Relaxed structures: P-3m1 Sb2Te(0001) on P6/mmm TaB2(0001)

7 cells of Sb2Te(0001) on 13 of TaB2(0001), with [1-540] along [7-5-20]; the film is strained by −2.7% and −2.7% in the plane and +4.3% along its normal. The learned potential PET-MAD placed the film on the substrate, for up to three pairs of terminations. DFT then relaxed up to 6 Å on each side of the interface, with the rest of the substrate held and the rest of the film rigid, and the same atoms of each slab alone.

The interface (104 B, 42 Sb, 52 Ta and 21 Te atoms), relaxed in r2SCAN+rVV10:
219
Lattice="-3.082 10.6763 0 -7.7049 -8.0072 0 0 0 44.8" pbc="T T F"
B -7.703 -6.23 7.278
B -7.704 -4.451 7.277
B -4.622 -4.451 7.277
B -6.162 -3.561 7.278
B -9.245 -1.782 7.277
B -6.163 -1.782 7.277
B -3.081 -1.782 7.277
B -7.703 -0.891 7.278
B -4.621 -0.891 7.278
B -1.539 -0.891 7.278
B -7.704 0.887 7.277
B -4.622 0.887 7.277
B -1.54 0.887 7.277
B -9.244 1.778 7.278
B -6.162 1.777 7.278
B -3.08 1.777 7.278
B -9.245 3.556 7.277
B -6.163 3.556 7.277
B -3.081 3.556 7.277
B -7.703 4.447 7.278
B -4.621 4.447 7.278
B -1.539 4.447 7.278
B -4.622 6.225 7.277
B -6.162 7.116 7.278
B -3.08 7.116 7.278
B -3.081 8.894 7.277
Ta -6.164 -5.34 8.906
Ta -7.705 -2.671 8.906
Ta -4.623 -2.671 8.906
Ta -9.246 -0.002 8.906
Ta -6.164 -0.002 8.906
Ta -3.082 -0.002 8.906
Ta -7.705 2.667 8.906
Ta -4.623 2.667 8.906
Ta -1.541 2.667 8.906
Ta -6.164 5.336 8.906
Ta -3.082 5.336 8.906
Ta -4.623 8.005 8.906
Ta -3.082 10.674 8.906
B -7.705 -6.228 10.542
B -7.706 -4.449 10.542
B -4.624 -4.449 10.542
B -6.164 -3.559 10.542
B -9.247 -1.779 10.542
B -6.165 -1.78 10.542
B -3.083 -1.779 10.542
B -7.705 -0.89 10.542
B -4.623 -0.89 10.542
B -1.541 -0.89 10.542
B -7.706 0.89 10.542
B -4.624 0.89 10.542
B -1.542 0.89 10.542
B -9.246 1.779 10.542
B -6.164 1.779 10.542
B -3.082 1.779 10.542
B -9.247 3.559 10.542
B -6.165 3.559 10.542
B -3.083 3.559 10.542
B -7.705 4.448 10.542
B -4.623 4.448 10.542
B -1.541 4.448 10.542
B -4.624 6.228 10.542
B -6.164 7.117 10.542
B -3.082 7.117 10.542
B -3.083 8.897 10.542
Ta -6.164 -5.338 12.184
Ta -7.705 -2.669 12.184
Ta -4.623 -2.669 12.184
Ta -9.246 0 12.184
Ta -6.164 0 12.184
Ta -3.082 0 12.184
Ta 0 0 12.184
Ta -7.705 2.669 12.184
Ta -4.623 2.669 12.184
Ta -1.541 2.669 12.184
Ta -6.164 5.338 12.184
Ta -3.082 5.338 12.184
Ta -4.623 8.007 12.184
B -7.705 -6.228 13.839
B -7.705 -4.448 13.839
B -4.623 -4.448 13.839
B -6.164 -3.559 13.839
B -9.246 -1.779 13.839
B -6.164 -1.779 13.839
B -3.082 -1.779 13.839
B -7.705 -0.89 13.839
B -4.623 -0.89 13.839
B -1.541 -0.89 13.839
B -7.705 0.89 13.839
B -4.623 0.89 13.839
B -1.541 0.89 13.839
B -9.246 1.779 13.839
B -6.164 1.779 13.839
B -3.082 1.779 13.839
B -9.246 3.559 13.839
B -6.164 3.559 13.839
B -3.082 3.559 13.839
B -7.705 4.448 13.839
B -4.623 4.448 13.839
B -1.541 4.448 13.839
B -4.623 6.228 13.839
B -6.164 7.117 13.839
B -3.082 7.117 13.839
B -3.082 8.897 13.839
Ta -1.54 2.679 15.435
Ta -6.156 -5.338 15.466
Ta -7.707 -2.668 15.47
Ta -4.625 -2.663 15.51
Ta -9.248 -0.003 15.506
Ta -6.17 0.002 15.507
Ta -3.091 -0.009 15.465
Ta -7.698 2.668 15.509
Ta -4.636 2.675 15.47
Ta -6.171 5.342 15.508
Ta -3.081 5.354 15.473
Ta -4.62 8.009 15.506
Ta -3.082 10.659 15.464
B -7.711 -6.225 17.091
B -7.714 -4.451 17.122
B -1.547 -0.884 17.149
B -4.63 0.897 17.136
B -1.542 0.894 17.087
B -3.076 1.794 17.081
B -9.252 3.553 17.13
B -3.067 3.568 17.11
B -1.538 4.442 17.131
B -4.63 -4.446 17.159
B -6.172 -3.563 17.159
B -9.245 -1.776 17.174
B -6.176 -1.787 17.182
B -3.094 -1.771 17.161
B -7.708 -0.892 17.172
B -4.63 -0.882 17.178
B -7.71 0.888 17.206
B -9.252 1.773 17.164
B -6.168 1.785 17.159
B -6.162 3.572 17.174
B -7.712 4.452 17.169
B -4.616 4.468 17.154
B -4.622 6.242 17.163
B -6.167 7.123 17.203
B -3.072 7.122 17.198
B -3.087 8.898 17.19
Ta -7.71 -7.959 18.637
Ta -6.195 -5.347 18.641
Ta -3.057 0.047 18.633
Ta -1.545 2.635 18.638
Ta -4.585 2.671 18.616
Ta -7.737 -2.679 18.687
Ta -4.633 -2.673 18.747
Ta -7.704 2.677 18.711
Ta -3.089 5.315 18.695
Ta -6.167 5.36 18.733
Ta -9.233 0.009 18.8
Ta -6.17 0.01 18.752
Ta -4.65 8.023 18.763
Te -5.888 1.915 20.84
Te -4.938 -4.604 20.908
Te -3.185 -1.369 20.888
Te -4.358 6.244 20.911
Te -7.59 -1.175 20.961
Te -9.733 1.915 20.974
Te -1.753 3.708 21.107
Sb -7.399 -4.956 23.231
Sb -3.733 2.671 23.15
Sb -7.684 2.356 23.396
Sb -5.847 4.698 23.413
Sb -3.703 8.975 23.398
Sb -6.012 -2.459 23.532
Sb -2.169 6.572 23.484
Te -1.756 3.325 25.315
Te -9.973 2.543 25.368
Te -7.641 -0.892 25.452
Te -5.157 -4.358 25.626
Te -5.854 2.857 25.711
Te -4.122 6.665 25.653
Te -3.449 -0.554 25.765
Sb -7.395 -3.341 27.575
Sb -3.212 -2.959 27.575
Sb -9.816 0.091 27.575
Sb -5.634 0.472 27.575
Sb -1.451 0.854 27.575
Sb -8.055 3.904 27.575
Sb -3.872 4.285 27.575
Te -7.176 -5.754 29.323
Te -5.415 -1.941 29.323
Te -7.836 1.49 29.323
Te -3.654 1.872 29.323
Te -6.075 5.303 29.323
Te -1.892 5.685 29.323
Te -4.314 9.116 29.323
Sb -5.194 -4.353 32.036
Sb -7.615 -0.922 32.036
Sb -3.432 -0.54 32.036
Sb -10.037 2.51 32.036
Sb -5.854 2.891 32.036
Sb -1.671 3.272 32.036
Sb -4.093 6.704 32.036
Sb -7.39 -3.334 33.605
Sb -3.207 -2.953 33.605
Sb -9.812 0.098 33.605
Sb -5.629 0.479 33.605
Sb -1.446 0.86 33.605
Sb -8.05 3.911 33.605
Sb -3.868 4.292 33.605
Sb -7.172 -5.75 35.985
Sb -5.411 -1.937 35.985
Sb -7.833 1.494 35.985
Sb -3.65 1.876 35.985
Sb -6.071 5.307 35.985
Sb -1.889 5.689 35.985
Sb -4.31 9.12 35.985
Sb -5.192 -4.353 37.553
Sb -7.614 -0.921 37.553
Sb -3.431 -0.54 37.553
Sb -10.035 2.511 37.553
Sb -5.853 2.892 37.553
Sb -1.67 3.273 37.553
Sb -4.091 6.705 37.553

The strained slab of P-3m1 Sb2Te(0001) alone (42 Sb and 21 Te atoms), relaxed in r2SCAN+rVV10:
63
Lattice="-3.082 10.6763 0 -7.7049 -8.0072 0 0 0 28.8" pbc="T T F"
Te -7.463 -3.284 6.545
Te -3.28 -2.903 6.545
Te -9.885 0.147 6.545
Te -5.702 0.529 6.545
Te -1.519 0.91 6.545
Te -8.124 3.96 6.545
Te -3.941 4.342 6.545
Sb -7.242 -5.697 8.273
Sb -5.481 -1.884 8.273
Sb -7.902 1.547 8.273
Sb -3.72 1.929 8.273
Sb -6.141 5.36 8.273
Sb -1.958 5.742 8.273
Sb -4.38 9.173 8.273
Te -5.264 -4.299 10.291
Te -7.686 -0.868 10.291
Te -3.503 -0.487 10.291
Te -10.107 2.564 10.291
Te -5.925 2.945 10.291
Te -1.742 3.326 10.291
Te -4.164 6.758 10.291
Sb -7.465 -3.286 12.277
Sb -3.282 -2.905 12.277
Sb -9.887 0.146 12.277
Sb -5.704 0.527 12.277
Sb -1.521 0.908 12.277
Sb -8.126 3.959 12.277
Sb -3.943 4.34 12.277
Te -7.246 -5.699 14.025
Te -5.485 -1.886 14.025
Te -7.907 1.545 14.025
Te -3.724 1.927 14.025
Te -6.145 5.358 14.025
Te -1.963 5.739 14.025
Te -4.384 9.171 14.025
Sb -5.264 -4.299 16.738
Sb -7.685 -0.867 16.738
Sb -3.503 -0.486 16.738
Sb -10.107 2.565 16.738
Sb -5.924 2.946 16.738
Sb -1.742 3.327 16.738
Sb -4.163 6.759 16.738
Sb -7.46 -3.279 18.307
Sb -3.278 -2.898 18.307
Sb -9.882 0.152 18.307
Sb -5.699 0.534 18.307
Sb -1.517 0.915 18.307
Sb -8.121 3.965 18.307
Sb -3.938 4.347 18.307
Sb -7.243 -5.695 20.687
Sb -5.481 -1.882 20.687
Sb -7.903 1.549 20.687
Sb -3.72 1.931 20.687
Sb -6.142 5.362 20.687
Sb -1.959 5.743 20.687
Sb -4.381 9.175 20.687
Sb -5.263 -4.298 22.255
Sb -7.684 -0.866 22.255
Sb -3.501 -0.485 22.255
Sb -10.106 2.566 22.255
Sb -5.923 2.947 22.255
Sb -1.74 3.328 22.255
Sb -4.162 6.76 22.255

The interface (104 B, 42 Sb, 52 Ta and 21 Te atoms), relaxed in r2SCAN+rVV10:
219
Lattice="-3.082 10.6763 0 -7.7049 -8.0072 0 0 0 43.2" pbc="T T F"
B -7.703 -6.23 6.885
B -7.704 -4.451 6.885
B -4.622 -4.451 6.885
B -6.162 -3.561 6.885
B -9.245 -1.782 6.885
B -6.163 -1.782 6.885
B -3.081 -1.782 6.885
B -7.703 -0.891 6.885
B -4.621 -0.891 6.885
B -1.539 -0.891 6.885
B -7.704 0.887 6.885
B -4.622 0.887 6.885
B -1.54 0.887 6.885
B -9.244 1.778 6.885
B -6.162 1.777 6.885
B -3.08 1.777 6.885
B -9.245 3.556 6.885
B -6.163 3.556 6.885
B -3.081 3.556 6.885
B -7.703 4.447 6.885
B -4.621 4.447 6.885
B -1.539 4.447 6.885
B -4.622 6.225 6.885
B -6.162 7.116 6.885
B -3.08 7.116 6.885
B -3.081 8.894 6.885
Ta -6.164 -5.34 8.514
Ta -7.705 -2.671 8.514
Ta -4.623 -2.671 8.514
Ta -9.246 -0.002 8.514
Ta -6.164 -0.002 8.514
Ta -3.082 -0.002 8.514
Ta -7.705 2.667 8.514
Ta -4.623 2.667 8.514
Ta -1.541 2.667 8.514
Ta -6.164 5.336 8.514
Ta -3.082 5.336 8.514
Ta -4.623 8.005 8.514
Ta -3.082 10.674 8.514
B -7.705 -6.228 10.15
B -7.706 -4.449 10.15
B -4.624 -4.449 10.15
B -6.164 -3.559 10.15
B -9.247 -1.779 10.15
B -6.165 -1.78 10.15
B -3.083 -1.779 10.15
B -7.705 -0.89 10.15
B -4.623 -0.89 10.15
B -1.541 -0.89 10.15
B -7.706 0.89 10.15
B -4.624 0.89 10.15
B -1.542 0.89 10.15
B -9.246 1.779 10.15
B -6.164 1.779 10.15
B -3.082 1.779 10.15
B -9.247 3.559 10.15
B -6.165 3.559 10.15
B -3.083 3.559 10.15
B -7.705 4.448 10.15
B -4.623 4.448 10.15
B -1.541 4.448 10.15
B -4.624 6.228 10.15
B -6.164 7.117 10.15
B -3.082 7.117 10.15
B -3.083 8.897 10.15
Ta -6.164 -5.338 11.791
Ta -7.705 -2.669 11.791
Ta -4.623 -2.669 11.791
Ta -9.246 0 11.791
Ta -6.164 0 11.791
Ta -3.082 0 11.791
Ta 0 0 11.791
Ta -7.705 2.669 11.791
Ta -4.623 2.669 11.791
Ta -1.541 2.669 11.791
Ta -6.164 5.338 11.791
Ta -3.082 5.338 11.791
Ta -4.623 8.007 11.791
B -7.705 -6.228 13.446
B -7.705 -4.448 13.446
B -4.623 -4.448 13.446
B -6.164 -3.559 13.446
B -9.246 -1.779 13.446
B -6.164 -1.779 13.446
B -3.082 -1.779 13.446
B -7.705 -0.89 13.446
B -4.623 -0.89 13.446
B -1.541 -0.89 13.446
B -7.705 0.89 13.446
B -4.623 0.89 13.446
B -1.541 0.89 13.446
B -9.246 1.779 13.446
B -6.164 1.779 13.446
B -3.082 1.779 13.446
B -9.246 3.559 13.446
B -6.164 3.559 13.446
B -3.082 3.559 13.446
B -7.705 4.448 13.446
B -4.623 4.448 13.446
B -1.541 4.448 13.446
B -4.623 6.228 13.446
B -6.164 7.117 13.446
B -3.082 7.117 13.446
B -3.082 8.897 13.446
Ta -6.174 -5.341 15.083
Ta -7.707 -2.668 15.106
Ta -4.625 -2.663 15.082
Ta -9.242 0.004 15.107
Ta -6.165 -0.002 15.107
Ta -3.078 0.001 15.111
Ta -0.004 0 15.11
Ta -7.71 2.665 15.082
Ta -4.615 2.666 15.087
Ta -1.543 2.661 15.109
Ta -6.166 5.337 15.052
Ta -3.072 5.336 15.083
Ta -4.62 8.014 15.086
B -4.616 -4.455 16.726
B -6.16 -3.556 16.746
B -6.165 3.564 16.726
B -7.701 4.451 16.732
B -4.627 4.453 16.729
B -4.629 6.221 16.724
B -6.167 7.11 16.727
B -3.081 7.114 16.744
B -7.708 -6.226 16.781
B -7.707 -4.453 16.767
B -9.244 -1.788 16.762
B -6.157 -1.778 16.76
B -3.08 -1.78 16.761
B -7.706 -0.889 16.787
B -4.621 -0.889 16.776
B -1.537 -0.888 16.779
B -7.712 0.891 16.765
B -4.619 0.888 16.772
B -1.539 0.889 16.813
B -9.247 1.783 16.779
B -6.169 1.782 16.751
B -3.08 1.775 16.782
B -9.251 3.559 16.764
B -3.079 3.552 16.766
B -1.543 4.445 16.775
B -3.084 8.899 16.77
Ta -6.146 -5.331 18.261
Ta -7.689 -2.68 18.296
Ta -4.614 -2.692 18.269
Ta -9.264 -0.012 18.298
Ta -6.164 0.01 18.303
Ta -3.077 -0.007 18.342
Ta 0 0.002 18.343
Ta -7.691 2.688 18.272
Ta -4.635 2.688 18.262
Ta -1.542 2.665 18.347
Ta -6.163 5.336 18.272
Ta -3.105 5.344 18.262
Ta -4.629 7.984 18.257
Sb -5.612 -1.753 20.643
Sb -7.955 1.307 20.632
Sb -1.723 5.712 20.622
Sb -7.193 -5.861 20.705
Sb -3.645 1.949 20.685
Sb -4.478 9.149 20.704
Sb -6.143 5.316 20.998
Sb -3.546 -0.456 22.313
Sb -10.135 2.412 22.307
Sb -1.629 3.269 22.284
Sb -5.963 2.884 22.545
Sb -4.113 6.668 22.541
Sb -5.24 -4.307 22.555
Sb -7.673 -0.919 22.595
Sb -3.228 -2.978 24.592
Sb -8.066 3.967 24.606
Sb -3.961 4.307 24.622
Sb -7.441 -3.308 24.721
Sb -9.853 0.114 24.721
Sb -5.689 0.489 24.718
Sb -1.493 0.876 24.692
Sb -7.216 -5.732 26.295
Sb -5.455 -1.919 26.295
Sb -7.877 1.513 26.295
Sb -3.694 1.894 26.295
Sb -6.115 5.326 26.295
Sb -1.933 5.707 26.295
Sb -4.354 9.139 26.295
Te -5.234 -4.336 29.013
Te -7.655 -0.904 29.013
Te -3.473 -0.523 29.013
Te -10.077 2.527 29.013
Te -5.894 2.909 29.013
Te -1.712 3.29 29.013
Te -4.133 6.722 29.013
Sb -7.435 -3.321 30.76
Sb -3.252 -2.939 30.76
Sb -9.856 0.111 30.76
Sb -5.673 0.492 30.76
Sb -1.491 0.874 30.76
Sb -8.095 3.924 30.76
Sb -3.912 4.305 30.76
Te -7.215 -5.732 32.742
Te -5.454 -1.919 32.742
Te -7.875 1.512 32.742
Te -3.693 1.894 32.742
Te -6.114 5.325 32.742
Te -1.932 5.707 32.742
Te -4.353 9.138 32.742
Sb -5.229 -4.332 34.761
Sb -7.65 -0.9 34.761
Sb -3.467 -0.519 34.761
Sb -10.072 2.532 34.761
Sb -5.889 2.913 34.761
Sb -1.706 3.294 34.761
Sb -4.128 6.726 34.761
Te -7.435 -3.317 36.491
Te -3.252 -2.936 36.491
Te -9.857 0.115 36.491
Te -5.674 0.496 36.491
Te -1.491 0.877 36.491
Te -8.095 3.928 36.491
Te -3.913 4.309 36.491

The strained slab of P-3m1 Sb2Te(0001) alone (42 Sb and 21 Te atoms), relaxed in r2SCAN+rVV10:
63
Lattice="-3.082 10.6763 0 -7.7049 -8.0072 0 0 0 28.8" pbc="T T F"
Sb -7.232 -5.756 6.525
Sb -5.471 -1.942 6.525
Sb -7.892 1.489 6.525
Sb -3.709 1.87 6.525
Sb -6.132 5.302 6.527
Sb -1.948 5.684 6.527
Sb -4.37 9.116 6.526
Sb -5.252 -4.357 8.086
Sb -7.671 -0.925 8.087
Sb -3.49 -0.545 8.087
Sb -10.093 2.505 8.086
Sb -5.91 2.886 8.087
Sb -1.727 3.268 8.086
Sb -4.15 6.701 8.087
Sb -7.44 -3.342 10.496
Sb -3.258 -2.961 10.496
Sb -9.862 0.09 10.496
Sb -5.679 0.471 10.497
Sb -1.496 0.852 10.496
Sb -8.101 3.903 10.496
Sb -3.918 4.284 10.496
Sb -7.219 -5.755 12.058
Sb -5.457 -1.942 12.058
Sb -7.879 1.489 12.058
Sb -3.696 1.871 12.058
Sb -6.118 5.302 12.058
Sb -1.935 5.683 12.058
Sb -4.357 9.115 12.058
Te -5.236 -4.359 14.776
Te -7.658 -0.928 14.776
Te -3.475 -0.546 14.776
Te -10.079 2.504 14.776
Te -5.897 2.885 14.776
Te -1.714 3.266 14.776
Te -4.136 6.698 14.776
Sb -7.437 -3.344 16.523
Sb -3.254 -2.963 16.523
Sb -9.858 0.087 16.523
Sb -5.676 0.469 16.523
Sb -1.493 0.85 16.523
Sb -8.097 3.9 16.523
Sb -3.915 4.282 16.523
Te -7.217 -5.756 18.504
Te -5.456 -1.943 18.504
Te -7.878 1.489 18.504
Te -3.695 1.87 18.504
Te -6.117 5.302 18.504
Te -1.934 5.683 18.504
Te -4.356 9.115 18.504
Sb -5.231 -4.355 20.523
Sb -7.652 -0.924 20.523
Sb -3.47 -0.542 20.523
Sb -10.074 2.508 20.523
Sb -5.891 2.889 20.523
Sb -1.709 3.271 20.523
Sb -4.13 6.702 20.523
Te -7.437 -3.34 22.254
Te -3.255 -2.959 22.254
Te -9.859 0.091 22.254
Te -5.676 0.472 22.254
Te -1.493 0.854 22.254
Te -8.098 3.904 22.254
Te -3.915 4.285 22.254
